Relaxed structures: Mo0.75W0.25Se2 on PtTeS

In the stack, the two sheets are strained by up to about 3% to share a cell.

The stack (Mo12Pt13S13Se32Te13W4), relaxed in r2SCAN+rVV10:
87
Lattice="13.3875 0 0 -6.6937 11.5939 0 0 0 23.3373" pbc="T T F"
Te 2.061 0.593 6.975
Te 11.841 1.487 6.975
Te 8.237 2.381 6.972
Te 4.636 3.271 6.971
Te 1.031 4.163 6.975
Te -2.576 5.055 6.973
Te 7.208 5.945 6.969
Te 3.606 6.837 6.972
Te 0 7.729 6.975
Te -3.605 8.619 6.974
Te 6.177 9.51 6.973
Te 2.574 10.405 6.975
Te -1.03 11.297 6.975
Pt 9.781 0.892 8.448
Pt 6.18 1.783 8.449
Pt 2.576 2.675 8.447
Pt -1.03 3.57 8.447
Pt 8.753 4.461 8.447
Pt 5.149 5.35 8.447
Pt 1.545 6.244 8.449
Pt 7.723 8.026 8.448
Pt 6.693 11.593 8.446
Pt -2.059 7.136 8.45
Pt 4.117 8.917 8.45
Pt 0.514 9.81 8.452
Pt -3.088 10.7 8.45
S 7.718 0.3 9.679
S 4.123 1.183 9.673
S 0.519 2.08 9.662
S 10.295 2.982 9.671
S 6.694 3.866 9.681
S 3.098 4.756 9.676
S -0.507 5.654 9.675
S 9.268 6.54 9.68
S 5.661 7.428 9.677
S 2.058 8.327 9.681
S -1.544 9.21 9.681
S -5.154 10.098 9.671
S 4.625 11.003 9.67
Se 0.305 2.104 13.045
Se 3.654 2.111 13.031
Se 7.002 2.102 13.022
Se 10.354 2.093 13.034
Se -1.37 4.993 13.031
Se 1.974 5.002 13.027
Se 5.328 5 13.021
Se 8.676 4.997 13.02
Se -3.038 7.903 13.022
Se 0.309 7.899 13.021
Se 3.657 7.9 13.023
Se 7.012 7.903 13.025
Se -4.705 10.804 13.036
Se -1.362 10.802 13.02
Se 1.988 10.791 13.025
Se 5.339 10.795 13.035
Mo 0.307 0.167 14.685
Mo 3.665 0.17 14.678
Mo 7 0.167 14.672
Mo 10.357 0.163 14.679
W -1.366 3.068 14.682
Mo 1.982 3.078 14.681
W 5.332 3.071 14.672
Mo 8.676 3.073 14.674
Mo -3.045 5.964 14.674
Mo 0.311 5.965 14.675
Mo 3.65 5.964 14.672
Mo 7.009 5.964 14.671
W -4.707 8.867 14.674
Mo -1.363 8.873 14.672
W 1.984 8.864 14.671
Mo 5.333 8.869 14.676
Se 0.308 2.104 16.328
Se 3.661 2.105 16.323
Se 7.001 2.103 16.32
Se 10.351 2.102 16.324
Se -1.365 5 16.323
Se 1.982 5.003 16.325
Se 5.33 4.999 16.319
Se 8.676 5 16.322
Se -3.038 7.9 16.32
Se 0.312 7.901 16.319
Se 3.655 7.899 16.32
Se 7.008 7.9 16.32
Se -4.708 10.795 16.325
Se -1.363 10.797 16.323
Se 1.983 10.794 16.321
Se 5.33 10.795 16.328
